Relaxed structures from a DFT study of interstitial As in Ta2O5 (C2/c)

They can include metastable forms and reference structures, such as a clean host or a free molecule. Learned potentials proposed many of the starting structures, and made any amorphous part.

A periodic cell (AsO120Ta48, charge -2, atomic moments summing to 0.8 μB), relaxed in r2SCAN:
169
Lattice="-12.8228 0 -0.0563 -3.7247 7.3006 -10.7666 -3.7247 -7.3006 -10.7666" pbc="T T T"
O -17.858 -0.348 -20.878
O -7.816 0.474 -20.186
O -10.546 -0.358 -19.549
O -12.978 0.174 -18.863
O -16.06 -0.291 -18.759
O -12.037 -2.132 -18.171
O -18.539 0.349 -18.199
Ta -16.663 1.228 -17.666
Ta -10.226 -1.191 -17.606
O -14.866 1.903 -17.565
O -8.455 -0.493 -17.501
Ta -6.677 -1.199 -17.426
Ta -13.066 1.261 -17.368
O -17.664 -2.093 -16.898
O -17.684 2.783 -16.89
O -11.226 0.348 -16.829
O -7.35 -2.707 -16.31
O -13.77 -0.244 -16.291
O -7.365 2.166 -16.289
O -16.675 0.269 -16.075
O -10.232 -2.136 -16.019
O -10.206 2.697 -15.994
O -12.748 -2.767 -15.503
O -6.346 -0.356 -15.465
O -12.72 2.102 -15.463
Ta -17.325 -1.219 -14.955
Ta -17.309 3.632 -14.96
O -9.123 -4.348 -14.879
Ta -10.893 -3.644 -14.929
O -15.553 -1.945 -14.866
Ta -10.887 1.181 -14.898
O -15.527 2.933 -14.861
O -9.115 0.474 -14.788
Ta -13.762 3.663 -14.751
Ta -7.341 -3.663 -14.742
Ta -13.782 -1.243 -14.747
Ta -7.347 1.203 -14.724
O -5.517 -2.772 -14.167
O -11.93 -0.345 -14.173
O -5.502 2.079 -14.154
O -11.914 4.534 -14.159
O -14.497 -4.573 -13.688
O -8.017 -2.157 -13.622
O -14.446 0.273 -13.644
O -8.017 2.698 -13.601
O -14.426 5.151 -13.641
O -17.322 -5.138 -13.387
O -17.315 -0.263 -13.376
O -17.321 4.578 -13.374
O -10.909 -2.69 -13.346
O -10.906 2.154 -13.327
O -6.994 -4.515 -12.8
O -13.448 -2.073 -12.826
O -6.992 0.351 -12.776
O -13.42 2.776 -12.817
O -7.002 5.203 -12.771
O -9.693 -5.324 -12.436
Ta -11.538 -5.944 -12.249
Ta -5.182 -3.633 -12.206
O -16.261 -2.875 -12.203
Ta -11.584 -1.186 -12.242
Ta -5.153 1.258 -12.22
O -16.206 1.962 -12.176
Ta -11.57 3.657 -12.228
Ta -5.158 6.09 -12.2
Ta -8.004 -6.062 -12.064
Ta -14.494 -3.614 -12.108
Ta -8.019 -1.188 -12.056
O -9.802 -0.492 -12.124
Ta -14.429 1.244 -12.078
O -9.8 4.385 -12.129
Ta -14.42 6.132 -12.065
Ta -8.026 3.677 -12.033
O -12.722 -4.465 -11.595
O -6.167 -2.066 -11.465
O -12.595 0.364 -11.501
O -6.178 2.777 -11.466
O -12.66 5.146 -11.5
O -15.165 -5.124 -10.981
O -8.634 -2.705 -10.96
O -15.108 -0.257 -10.961
O -15.136 4.601 -10.955
O -8.69 2.172 -10.91
O -8.709 7.08 -10.891
O -11.688 -7.228 -10.8
O -11.664 -2.156 -10.695
O -5.136 -4.593 -10.639
O -5.139 0.302 -10.634
O -11.575 2.695 -10.645
O -5.155 5.12 -10.629
O -7.618 -5.186 -10.134
O -14.166 -2.786 -10.15
O -7.662 -0.328 -10.1
O -14.091 2.085 -10.127
O -7.66 4.517 -10.088
As -10.756 -5.689 -9.794
Ta -12.332 -3.684 -9.6
Ta -12.284 5.987 -9.554
Ta -5.848 -6.09 -9.513
Ta -5.81 -1.181 -9.531
Ta -12.243 1.196 -9.547
Ta -5.832 3.63 -9.51
Ta -15.147 -6.09 -9.406
O -4.06 -1.925 -9.428
Ta -15.107 -1.223 -9.389
O -10.468 0.49 -9.444
O -4.068 2.894 -9.425
Ta -15.127 3.622 -9.403
O -10.47 5.383 -9.414
Ta -8.544 -3.574 -9.331
Ta -8.691 1.202 -9.342
Ta -8.677 6.051 -9.337
O -10.404 -3.782 -9.216
O -13.454 -5.182 -8.751
O -6.763 -2.764 -8.763
O -13.268 -0.351 -8.818
O -6.852 2.098 -8.771
O -13.281 4.47 -8.811
O -3.066 -4.598 -8.217
O -9.14 -1.984 -8.242
O -2.959 0.288 -8.23
O -9.376 2.713 -8.25
O -2.957 5.126 -8.226
O -12.254 2.149 -7.964
O -5.851 -5.131 -7.932
O -12.377 -2.748 -7.949
O -5.836 -0.243 -7.946
O -5.818 4.593 -7.938
O -8.334 -4.495 -7.397
O -14.814 -2.072 -7.442
O -8.335 0.422 -7.371
O -14.767 2.776 -7.436
Ta -12.901 -1.238 -6.885
Ta -12.927 3.65 -6.853
Ta -6.487 -3.626 -6.784
O -11.134 -0.517 -6.789
Ta -6.497 1.252 -6.81
O -11.155 4.375 -6.769
Ta -2.955 -3.64 -6.659
O -4.73 -2.906 -6.693
O -4.715 1.946 -6.732
Ta -9.376 3.666 -6.67
Ta -9.327 -1.156 -6.639
Ta -2.942 1.221 -6.641
O -7.494 -2.079 -6.058
O -13.939 0.337 -6.127
O -7.518 2.799 -6.085
O -10.009 -2.695 -5.575
O -10.025 2.158 -5.562
O -3.626 -0.282 -5.537
O -12.921 -2.157 -5.281
O -12.917 2.694 -5.283
O -6.493 0.281 -5.246
O -2.602 -2.792 -4.69
O -9.004 -0.327 -4.7
O -2.605 2.08 -4.698
Ta -13.592 1.176 -4.181
Ta -7.168 -1.211 -4.101
O -11.809 0.478 -4.095
O -5.397 -1.943 -4.028
Ta -3.619 -1.254 -3.967
Ta -10.049 1.211 -3.97
O -1.76 -0.369 -3.387
O -8.214 2.136 -3.407
O -4.231 0.239 -2.853
O -7.17 -0.234 -2.558
O -9.709 0.377 -2.05
O -12.487 -0.5 -1.409
O -2.435 0.334 -0.698

A periodic cell (AsO120Ta48, atomic moments summing to 0.7 μB), relaxed in r2SCAN:
169
Lattice="-12.8228 0 -0.0563 -3.7247 7.3006 -10.7666 -3.7247 -7.3006 -10.7666" pbc="T T T"
O -17.826 -0.353 -20.898
O -7.797 0.475 -20.186
O -10.556 -0.361 -19.537
O -12.993 0.161 -18.863
O -15.995 -0.253 -18.808
O -12.037 -2.127 -18.166
O -18.494 0.334 -18.209
Ta -10.215 -1.198 -17.599
Ta -16.664 1.236 -17.643
O -14.852 1.905 -17.588
O -8.446 -0.492 -17.501
Ta -6.673 -1.208 -17.424
Ta -13.057 1.246 -17.367
O -17.661 -2.098 -16.894
O -17.662 2.778 -16.888
O -11.215 0.346 -16.824
O -7.351 -2.708 -16.305
O -13.767 -0.25 -16.292
O -7.349 2.162 -16.299
O -16.652 0.255 -16.083
O -10.222 -2.15 -16.017
O -10.207 2.7 -15.987
O -12.751 -2.774 -15.499
O -6.331 -0.352 -15.473
O -12.724 2.092 -15.476
Ta -10.901 -3.645 -14.926
O -15.55 -1.95 -14.858
Ta -17.325 -1.239 -14.945
Ta -10.876 1.181 -14.892
O -15.524 2.931 -14.869
Ta -17.302 3.643 -14.949
O -9.134 -4.367 -14.833
O -9.109 0.472 -14.801
Ta -13.755 3.656 -14.759
Ta -7.355 -3.665 -14.735
Ta -13.78 -1.245 -14.745
Ta -7.337 1.2 -14.736
O -5.519 -2.779 -14.158
O -11.923 -0.347 -14.176
O -5.504 2.09 -14.157
O -11.915 4.526 -14.163
O -14.493 -4.583 -13.688
O -8.015 -2.154 -13.622
O -14.439 0.272 -13.643
O -8.021 2.697 -13.617
O -14.436 5.143 -13.649
O -17.332 -5.142 -13.376
O -17.312 -0.254 -13.386
O -17.313 4.588 -13.366
O -10.915 -2.699 -13.343
O -10.892 2.146 -13.32
O -7.013 -4.517 -12.785
O -13.443 -2.075 -12.825
O -6.988 0.356 -12.784
O -13.409 2.777 -12.821
O -7.002 5.2 -12.772
Ta -11.612 -5.975 -12.29
O -9.768 -5.352 -12.256
Ta -5.185 -3.635 -12.196
O -16.262 -2.88 -12.194
Ta -11.58 -1.181 -12.244
Ta -5.149 1.261 -12.223
O -16.201 1.966 -12.181
Ta -11.57 3.654 -12.231
Ta -5.168 6.09 -12.192
Ta -14.497 -3.612 -12.116
Ta -8.011 -1.182 -12.057
O -9.795 -0.494 -12.131
Ta -14.428 1.242 -12.079
O -9.799 4.379 -12.127
Ta -14.441 6.106 -12.069
Ta -8.002 -6.071 -12.045
Ta -8.026 3.659 -12.049
O -12.712 -4.47 -11.596
O -6.168 -2.067 -11.461
O -12.59 0.364 -11.498
O -6.178 2.782 -11.467
O -12.639 5.157 -11.494
O -15.147 -5.124 -10.979
O -8.634 -2.703 -10.952
O -15.106 -0.253 -10.962
O -15.126 4.595 -10.952
O -8.686 2.165 -10.921
O -8.708 7.066 -10.868
O -11.628 -7.223 -10.812
O -11.642 -2.15 -10.692
O -5.142 -4.601 -10.631
O -5.135 0.304 -10.638
O -11.573 2.707 -10.647
O -5.163 5.126 -10.623
O -14.147 -2.779 -10.152
O -7.614 -5.189 -10.111
O -7.661 -0.328 -10.1
O -14.085 2.087 -10.128
O -7.668 4.509 -10.095
As -10.701 -5.694 -9.736
Ta -12.335 -3.649 -9.602
Ta -12.278 5.977 -9.553
Ta -5.834 -6.096 -9.5
Ta -5.8 -1.173 -9.532
O -10.466 0.494 -9.45
Ta -12.243 1.197 -9.543
Ta -5.83 3.624 -9.509
Ta -15.127 -6.093 -9.409
O -4.054 -1.928 -9.429
Ta -15.106 -1.216 -9.388
O -4.066 2.892 -9.427
Ta -15.125 3.61 -9.395
O -10.467 5.365 -9.426
Ta -8.511 -3.558 -9.326
Ta -8.692 1.201 -9.348
Ta -8.669 6.027 -9.335
O -10.396 -3.825 -9.211
O -13.399 -5.192 -8.77
O -6.757 -2.76 -8.759
O -13.267 -0.343 -8.815
O -6.853 2.098 -8.773
O -13.275 4.479 -8.804
O -9.371 2.716 -8.252
O -3.024 -4.607 -8.215
O -9.157 -1.993 -8.243
O -2.963 0.287 -8.227
O -2.952 5.12 -8.222
O -12.366 -2.732 -7.958
O -12.248 2.153 -7.966
O -5.838 -5.136 -7.925
O -5.828 -0.238 -7.947
O -5.815 4.593 -7.94
O -8.327 -4.507 -7.397
O -14.804 -2.07 -7.441
O -8.338 0.417 -7.377
O -14.762 2.773 -7.436
Ta -12.91 -1.22 -6.875
Ta -6.485 -3.633 -6.781
O -11.137 -0.511 -6.785
Ta -6.499 1.253 -6.813
Ta -12.924 3.645 -6.843
O -11.151 4.373 -6.766
Ta -2.951 -3.631 -6.661
O -4.724 -2.912 -6.703
O -4.719 1.955 -6.727
Ta -9.374 3.662 -6.672
Ta -9.335 -1.154 -6.645
Ta -2.95 1.226 -6.641
O -7.498 -2.083 -6.063
O -13.944 0.34 -6.122
O -7.524 2.793 -6.08
O -10.011 -2.703 -5.577
O -10.041 2.154 -5.571
O -3.63 -0.274 -5.524
O -12.922 -2.156 -5.281
O -6.496 0.276 -5.253
O -12.921 2.692 -5.276
O -2.603 -2.79 -4.694
O -9.013 -0.33 -4.709
O -2.614 2.084 -4.693
Ta -13.607 1.181 -4.172
Ta -7.167 -1.222 -4.125
O -11.83 0.469 -4.093
O -5.398 -1.947 -4.03
Ta -3.62 -1.253 -3.963
Ta -10.073 1.198 -3.993
O -1.784 -0.364 -3.375
O -8.222 2.111 -3.412
O -4.271 0.245 -2.831
O -7.187 -0.225 -2.59
O -9.72 0.364 -2.053
O -12.492 -0.497 -1.399
O -2.455 0.334 -0.691

A periodic cell (AsO120Ta48, charge +2, atomic moments summing to 0.7 μB), relaxed in r2SCAN:
169
Lattice="-12.8228 0 -0.0563 -3.7247 7.3006 -10.7666 -3.7247 -7.3006 -10.7666" pbc="T T T"
O -17.821 -0.346 -20.9
O -7.779 0.44 -20.176
O -10.59 -0.349 -19.554
O -13.089 0.298 -19.028
O -15.99 -0.282 -18.741
O -12.096 -2.057 -18.168
O -18.503 0.348 -18.206
Ta -10.255 -1.205 -17.591
Ta -16.649 1.197 -17.614
O -8.49 -0.466 -17.49
O -14.883 1.932 -17.529
Ta -6.723 -1.183 -17.401
Ta -13.136 1.163 -17.394
O -17.713 -2.067 -16.88
O -11.273 0.344 -16.85
O -17.67 2.766 -16.908
O -7.385 -2.693 -16.283
O -13.812 -0.321 -16.348
O -7.371 2.159 -16.337
O -10.249 -2.173 -16.025
O -16.655 0.258 -16.038
O -10.219 2.698 -16.034
O -12.769 -2.785 -15.485
O -6.36 -0.339 -15.459
O -12.759 2.071 -15.502
Ta -17.316 3.621 -14.952
Ta -10.904 -3.689 -14.93
O -15.595 -1.972 -14.854
Ta -17.378 -1.235 -14.933
Ta -10.898 1.226 -14.929
O -15.545 2.904 -14.863
O -9.141 -4.403 -14.823
Ta -13.839 -1.285 -14.757
O -9.138 0.487 -14.788
Ta -7.37 1.235 -14.75
Ta -7.364 -3.703 -14.744
Ta -13.781 3.611 -14.745
O -11.939 -0.351 -14.193
O -5.52 2.082 -14.159
O -11.929 4.523 -14.19
O -5.553 -2.791 -14.136
O -14.448 0.259 -13.673
O -14.445 5.133 -13.661
O -14.475 -4.575 -13.65
O -8.064 -2.212 -13.574
O -8.024 2.718 -13.634
O -17.337 -5.163 -13.376
O -10.913 -2.698 -13.371
O -17.356 -0.272 -13.369
O -17.314 4.594 -13.389
O -10.926 2.159 -13.34
O -7.03 -4.552 -12.788
O -13.455 -2.091 -12.832
O -7.028 0.343 -12.8
O -13.433 2.778 -12.832
O -7.003 5.209 -12.793
Ta -11.638 -1.173 -12.359
Ta -11.576 -6.08 -12.232
Ta -5.187 -3.695 -12.216
O -16.25 -2.936 -12.163
Ta -5.144 1.253 -12.188
O -16.209 1.958 -12.187
Ta -11.587 3.688 -12.243
Ta -5.165 6.093 -12.217
Ta -8.042 -6.123 -12.094
O -9.802 -5.363 -12.137
Ta -7.939 -1.179 -12.08
Ta -14.441 1.225 -12.1
Ta -8.031 3.677 -12.055
O -9.804 4.38 -12.144
Ta -14.446 6.102 -12.092
Ta -14.483 -3.638 -12.044
O -9.829 -0.569 -11.998
O -12.624 -4.541 -11.505
O -6.267 -2.147 -11.46
O -12.603 0.357 -11.498
O -6.191 2.771 -11.46
O -12.609 5.24 -11.509
O -15.13 -5.156 -10.965
O -15.1 -0.276 -10.984
O -8.694 2.147 -10.965
O -15.133 4.625 -10.963
O -8.703 7.014 -10.943
O -11.635 -2.228 -10.765
O -5.109 0.238 -10.657
O -11.677 2.783 -10.661
O -11.59 -7.021 -10.648
O -5.185 -4.629 -10.629
O -8.831 -2.531 -10.65
O -5.176 5.14 -10.637
O -7.687 -5.246 -10.135
O -14.102 -2.8 -10.139
O -7.544 -0.294 -10.141
O -14.168 2.122 -10.149
O -7.695 4.518 -10.1
As -9.929 -1.279 -9.677
Ta -12.297 -3.731 -9.573
Ta -12.26 6.056 -9.555
Ta -5.802 -6.154 -9.518
Ta -5.847 -1.227 -9.507
Ta -12.391 1.295 -9.538
Ta -5.848 3.65 -9.52
Ta -15.108 -6.132 -9.39
O -10.464 -4.358 -9.446
O -4.059 -1.952 -9.447
Ta -15.127 -1.227 -9.404
O -4.086 2.929 -9.427
Ta -15.155 3.685 -9.379
O -10.484 5.36 -9.448
Ta -8.709 6.062 -9.359
O -10.577 0.872 -9.341
Ta -8.658 1.272 -9.347
Ta -8.633 -3.892 -9.227
O -13.276 -5.238 -8.813
O -6.871 -2.806 -8.754
O -13.275 -0.346 -8.819
O -6.843 2.083 -8.762
O -13.303 4.54 -8.801
O -2.957 -4.603 -8.247
O -9.369 -2.201 -8.161
O -2.961 0.27 -8.238
O -9.313 2.774 -8.242
O -3.008 5.171 -8.219
O -12.24 -2.688 -8.051
O -5.869 -5.138 -7.97
O -5.839 -0.289 -7.931
O -12.383 2.187 -7.921
O -5.857 4.605 -7.942
O -14.745 -2.095 -7.466
O -8.368 -4.532 -7.384
O -8.365 0.324 -7.412
O -14.83 2.812 -7.432
Ta -12.925 -1.204 -6.891
Ta -6.452 -3.608 -6.832
O -11.115 -0.52 -6.816
Ta -6.521 1.226 -6.818
Ta -12.953 3.698 -6.838
O -11.171 4.381 -6.756
Ta -2.918 -3.651 -6.676
O -4.702 -2.914 -6.741
Ta -2.966 1.241 -6.667
O -4.75 1.924 -6.729
Ta -9.388 3.69 -6.661
Ta -9.351 -1.142 -6.481
O -7.513 -2.1 -6.073
O -13.932 0.344 -6.138
O -7.534 2.771 -6.085
O -10.045 -2.721 -5.561
O -3.617 -0.291 -5.56
O -10.04 2.157 -5.566
O -12.92 -2.185 -5.332
O -12.96 2.725 -5.265
O -6.53 0.25 -5.249
O -2.597 -2.8 -4.722
O -9.032 -0.346 -4.698
O -2.631 2.07 -4.708
Ta -13.59 1.185 -4.205
O -5.377 -1.982 -4.053
Ta -7.124 -1.265 -4.119
O -11.819 0.487 -4.103
Ta -3.595 -1.254 -3.998
Ta -10.066 1.256 -3.957
O -1.795 -0.358 -3.399
O -8.212 2.082 -3.406
O -4.323 0.245 -2.898
O -7.173 -0.284 -2.559
O -9.703 0.354 -2.053
O -12.497 -0.482 -1.417
O -2.467 0.337 -0.703

A periodic cell (AsO120Ta48, charge +4, atomic moments summing to 0.9 μB), relaxed in r2SCAN:
169
Lattice="-12.8228 0 -0.0563 -3.7247 7.3006 -10.7666 -3.7247 -7.3006 -10.7666" pbc="T T T"
O -17.825 -0.393 -20.919
O -7.781 0.502 -20.165
Ta -18.774 0.96 -20.028
O -10.566 -0.363 -19.518
O -13.072 0.27 -19.03
O -16.024 -0.254 -18.762
O -12.078 -2.088 -18.164
O -18.53 0.38 -18.17
Ta -10.229 -1.236 -17.553
Ta -16.59 1.275 -17.625
O -8.465 -0.5 -17.476
Ta -13.053 1.229 -17.459
O -14.838 1.963 -17.546
Ta -6.714 -1.252 -17.361
O -17.678 -2.082 -16.869
O -11.253 0.331 -16.853
O -17.657 2.79 -16.901
O -13.785 -0.266 -16.365
O -7.398 -2.742 -16.303
O -7.334 2.155 -16.32
O -16.623 0.292 -16.054
O -10.237 -2.172 -15.973
O -10.228 2.693 -16.028
O -12.766 -2.772 -15.48
O -6.338 -0.355 -15.46
O -12.73 2.067 -15.504
Ta -17.296 -1.178 -14.963
Ta -10.967 -3.659 -14.879
Ta -10.894 1.193 -14.908
O -15.521 2.899 -14.854
Ta -17.281 3.608 -14.907
O -9.184 -4.405 -14.792
O -15.548 -1.941 -14.811
Ta -13.785 -1.19 -14.785
O -9.121 0.485 -14.808
Ta -13.741 3.613 -14.792
Ta -7.446 -3.693 -14.722
Ta -7.354 1.206 -14.726
O -11.927 -0.359 -14.151
O -11.914 4.515 -14.188
O -5.503 -2.777 -14.137
O -5.503 2.081 -14.146
O -14.497 -4.615 -13.679
O -14.424 0.297 -13.657
O -14.442 5.125 -13.701
O -8.024 -2.172 -13.617
O -8.004 2.712 -13.623
O -17.322 -0.273 -13.362
O -17.313 4.594 -13.357
O -17.317 -5.154 -13.346
O -10.954 -2.713 -13.298
O -10.901 2.16 -13.339
O -7.016 -4.519 -12.754
O -13.46 -2.079 -12.83
O -7.008 0.345 -12.777
O -13.404 2.802 -12.821
O -6.997 5.226 -12.771
Ta -5.274 -3.616 -12.368
Ta -11.578 -6.14 -12.25
Ta -11.548 3.692 -12.261
Ta -14.3 -3.647 -12.177
Ta -11.573 -1.159 -12.221
Ta -5.154 1.241 -12.19
O -16.21 1.956 -12.173
Ta -5.153 6.105 -12.186
O -9.824 -5.371 -12.103
O -9.805 -0.504 -12.093
Ta -14.422 1.283 -12.095
O -9.781 4.388 -12.144
Ta -14.441 6.047 -12.124
Ta -8.063 -6.102 -11.988
O -16.233 -3.055 -11.953
Ta -8.012 -1.192 -12.048
Ta -8.005 3.666 -12.044
O -12.687 -4.546 -11.482
O -6.183 -2.093 -11.469
O -12.593 0.373 -11.49
O -6.174 2.777 -11.451
O -12.586 5.218 -11.495
O -15.099 -0.231 -10.971
O -15.102 4.581 -10.972
O -8.689 -2.705 -10.935
O -8.687 2.166 -10.931
O -8.676 7.011 -10.904
O -15.216 -5.095 -10.8
O -11.755 -2.179 -10.664
O -11.553 2.745 -10.657
O -11.604 -7.045 -10.648
O -5.133 0.259 -10.619
O -5.173 5.152 -10.61
O -5.049 -4.476 -10.523
O -7.628 -5.199 -10.097
O -14.344 -2.806 -10.064
O -7.666 -0.347 -10.085
O -14.083 2.103 -10.122
O -7.672 4.514 -10.086
As -16.243 -3.726 -10.009
Ta -12.204 1.282 -9.568
Ta -5.883 -6.165 -9.486
Ta -12.256 -3.68 -9.515
Ta -5.906 -1.168 -9.502
Ta -5.827 3.634 -9.502
Ta -12.215 6.021 -9.538
O -10.495 -4.351 -9.445
Ta -8.691 -3.645 -9.358
O -4.034 -1.956 -9.379
O -10.468 0.496 -9.449
O -4.055 2.934 -9.406
Ta -15.105 3.64 -9.385
O -10.459 5.32 -9.428
Ta -15.027 -0.984 -9.314
Ta -8.705 1.239 -9.342
Ta -8.692 6.02 -9.325
O -13.318 -5.226 -8.791
O -6.846 -2.771 -8.781
O -13.259 -0.316 -8.799
O -6.857 2.091 -8.763
O -13.264 4.522 -8.799
O -3.05 -4.517 -8.301
O -9.362 -2.154 -8.27
O -3.043 0.355 -8.202
O -9.379 2.718 -8.239
O -2.935 5.173 -8.217
O -5.836 -5.137 -7.955
O -12.296 -2.698 -7.972
O -12.254 2.176 -7.96
O -5.837 -0.255 -7.924
O -5.843 4.589 -7.92
O -8.335 -4.515 -7.424
O -14.781 -2.052 -7.411
O -8.348 0.351 -7.406
O -14.774 2.794 -7.419
Ta -6.506 -3.643 -6.829
Ta -12.924 -1.197 -6.807
O -11.143 -0.502 -6.759
Ta -6.539 1.26 -6.808
Ta -12.932 3.665 -6.837
O -4.715 -2.931 -6.738
Ta -9.37 -1.202 -6.688
O -4.757 1.974 -6.69
Ta -9.395 3.67 -6.653
O -11.161 4.387 -6.745
Ta -2.993 1.299 -6.573
Ta -2.944 -3.564 -6.527
O -7.513 -2.087 -6.094
O -13.947 0.353 -6.106
O -7.551 2.788 -6.067
O -10.018 -2.725 -5.594
O -10.048 2.151 -5.558
O -3.625 -0.256 -5.513
O -12.918 -2.171 -5.258
O -12.94 2.706 -5.262
O -6.523 0.276 -5.246
O -2.616 -2.777 -4.702
O -9.023 -0.369 -4.738
O -2.634 2.099 -4.667
Ta -7.154 -1.258 -4.177
Ta -13.574 1.182 -4.173
O -5.389 -1.946 -4.051
O -11.821 0.461 -4.084
Ta -10.033 1.141 -4.018
Ta -3.628 -1.196 -3.925
O -1.789 -0.342 -3.366
O -8.247 2.082 -3.384
O -4.309 0.287 -2.828
O -7.186 -0.29 -2.577
O -9.716 0.336 -2.047
O -12.475 -0.499 -1.394
O -2.426 0.395 -0.676

A periodic cell (AsO120Ta48, charge +3), relaxed in r2SCAN:
169
Lattice="-12.8228 0 -0.0563 -3.7247 7.3006 -10.7666 -3.7247 -7.3006 -10.7666" pbc="T T T"
O -17.825 -0.366 -20.889
O -7.798 0.467 -20.175
O -10.608 -0.372 -19.527
O -13.111 0.266 -19.002
O -15.99 -0.274 -18.729
O -12.094 -2.085 -18.158
O -18.502 0.346 -18.202
Ta -10.275 -1.188 -17.557
Ta -16.647 1.236 -17.633
O -8.496 -0.467 -17.503
O -14.879 1.953 -17.539
Ta -6.738 -1.176 -17.442
Ta -13.11 1.239 -17.439
O -17.676 -2.089 -16.897
O -17.666 2.79 -16.894
O -11.281 0.36 -16.844
O -7.36 -2.699 -16.32
O -13.785 -0.255 -16.302
O -7.384 2.161 -16.309
O -16.668 0.272 -16.054
O -10.266 -2.147 -15.99
O -10.228 2.698 -15.99
O -12.776 -2.784 -15.484
O -6.371 -0.344 -15.475
O -12.753 2.098 -15.491
Ta -17.36 -1.293 -15.075
Ta -17.288 3.699 -14.998
Ta -10.912 -3.673 -14.892
Ta -10.958 1.204 -14.888
O -15.541 2.931 -14.872
O -9.136 -4.364 -14.822
Ta -7.352 -3.676 -14.765
O -15.587 -1.917 -14.812
O -9.174 0.474 -14.819
Ta -13.776 3.666 -14.786
Ta -13.783 -1.232 -14.742
Ta -7.427 1.181 -14.744
O -5.494 -2.821 -14.172
O -11.955 -0.352 -14.158
O -5.515 2.101 -14.194
O -11.925 4.519 -14.187
O -14.405 -4.637 -13.68
O -14.438 5.143 -13.658
O -7.981 -2.165 -13.615
O -14.456 0.252 -13.586
O -8.015 2.702 -13.599
O -17.312 -5.3 -13.379
O -17.362 -0.244 -13.407
O -17.34 4.558 -13.363
O -10.924 -2.714 -13.317
O -10.925 2.163 -13.32
O -7.036 -4.559 -12.794
O -13.443 -2.102 -12.792
O -7.003 0.387 -12.796
O -13.426 2.803 -12.822
O -7.017 5.21 -12.784
Ta -5.227 -3.891 -12.263
O -16.226 -3.161 -12.25
Ta -5.245 1.494 -12.345
Ta -11.57 -6.113 -12.239
Ta -11.591 -1.217 -12.222
O -16.229 1.93 -12.192
Ta -11.592 3.702 -12.244
O -9.828 4.426 -12.154
Ta -5.175 6.093 -12.205
O -9.809 -5.369 -12.136
Ta -14.382 -3.724 -12.09
Ta -8.019 -1.181 -12.071
O -9.786 -0.523 -12.141
Ta -14.399 1.298 -12.067
Ta -8.077 3.716 -12.05
Ta -14.45 6.099 -12.075
Ta -8.067 -6.14 -12.026
As -4.053 -1.088 -11.688
O -12.586 -4.542 -11.493
O -5.945 -2.065 -11.539
O -12.598 0.36 -11.49
O -12.609 5.213 -11.492
O -6.195 2.843 -11.439
O -15.087 -5.188 -10.964
O -15.113 4.582 -10.973
O -8.53 -2.691 -10.922
O -15.087 -0.242 -10.906
O -8.679 2.18 -10.936
O -8.728 6.994 -10.924
O -5.075 0.24 -10.817
O -11.583 -7.049 -10.655
O -11.572 2.726 -10.664
O -5.191 -4.646 -10.601
O -11.59 -2.162 -10.647
O -5.179 5.154 -10.614
O -7.691 -5.247 -10.09
O -14.099 -2.79 -10.124
O -7.588 -0.324 -10.11
O -14.082 2.092 -10.125
O -7.697 4.52 -10.086
O -4.038 -1.817 -9.568
Ta -12.208 1.227 -9.578
Ta -5.858 -6.155 -9.487
O -10.472 -4.367 -9.493
Ta -12.27 -3.68 -9.545
O -10.444 0.501 -9.471
Ta -5.839 3.686 -9.466
Ta -12.27 6.063 -9.534
Ta -15.123 -6.125 -9.382
Ta -8.706 -3.71 -9.369
Ta -5.947 -1.235 -9.424
O -4.079 2.933 -9.425
Ta -15.124 3.637 -9.391
O -10.496 5.337 -9.433
Ta -15.025 -1.242 -9.259
Ta -8.688 1.261 -9.342
Ta -8.732 6.043 -9.329
O -13.267 -5.221 -8.804
O -6.813 -2.789 -8.762
O -13.238 -0.342 -8.804
O -6.838 2.099 -8.774
O -13.282 4.512 -8.8
O -9.322 -2.162 -8.283
O -2.952 -4.595 -8.232
O -2.956 0.277 -8.206
O -9.361 2.718 -8.242
O -2.975 5.144 -8.231
O -12.246 -2.708 -7.97
O -12.231 2.153 -7.976
O -5.856 -5.171 -7.924
O -5.789 -0.244 -7.929
O -5.841 4.607 -7.888
O -8.353 -4.515 -7.431
O -14.751 -2.088 -7.436
O -8.31 0.347 -7.433
O -14.765 2.78 -7.445
Ta -12.843 -1.179 -6.88
Ta -12.928 3.626 -6.884
Ta -6.494 -3.679 -6.803
O -4.732 -2.927 -6.776
O -11.094 -0.474 -6.793
Ta -6.523 1.283 -6.801
O -11.165 4.379 -6.752
Ta -9.315 -1.213 -6.703
O -4.74 1.974 -6.733
Ta -2.969 -3.663 -6.643
Ta -2.984 1.253 -6.638
Ta -9.401 3.681 -6.644
O -7.511 -2.102 -6.109
O -13.926 0.33 -6.149
O -7.531 2.799 -6.08
O -10.038 -2.702 -5.603
O -10.026 2.142 -5.58
O -3.629 -0.269 -5.548
O -12.879 -2.12 -5.282
O -6.502 0.272 -5.265
O -12.933 2.689 -5.292
O -8.996 -0.368 -4.753
O -2.603 -2.782 -4.723
O -2.611 2.075 -4.71
Ta -13.565 1.116 -4.252
Ta -7.16 -1.249 -4.162
O -5.396 -1.969 -4.077
O -11.794 0.446 -4.132
Ta -3.626 -1.239 -3.983
Ta -10.015 1.161 -4.015
O -1.785 -0.39 -3.409
O -8.188 2.065 -3.418
O -4.306 0.246 -2.855
O -7.166 -0.294 -2.581
O -9.688 0.328 -2.056
O -12.499 -0.504 -1.41
O -2.475 0.323 -0.694
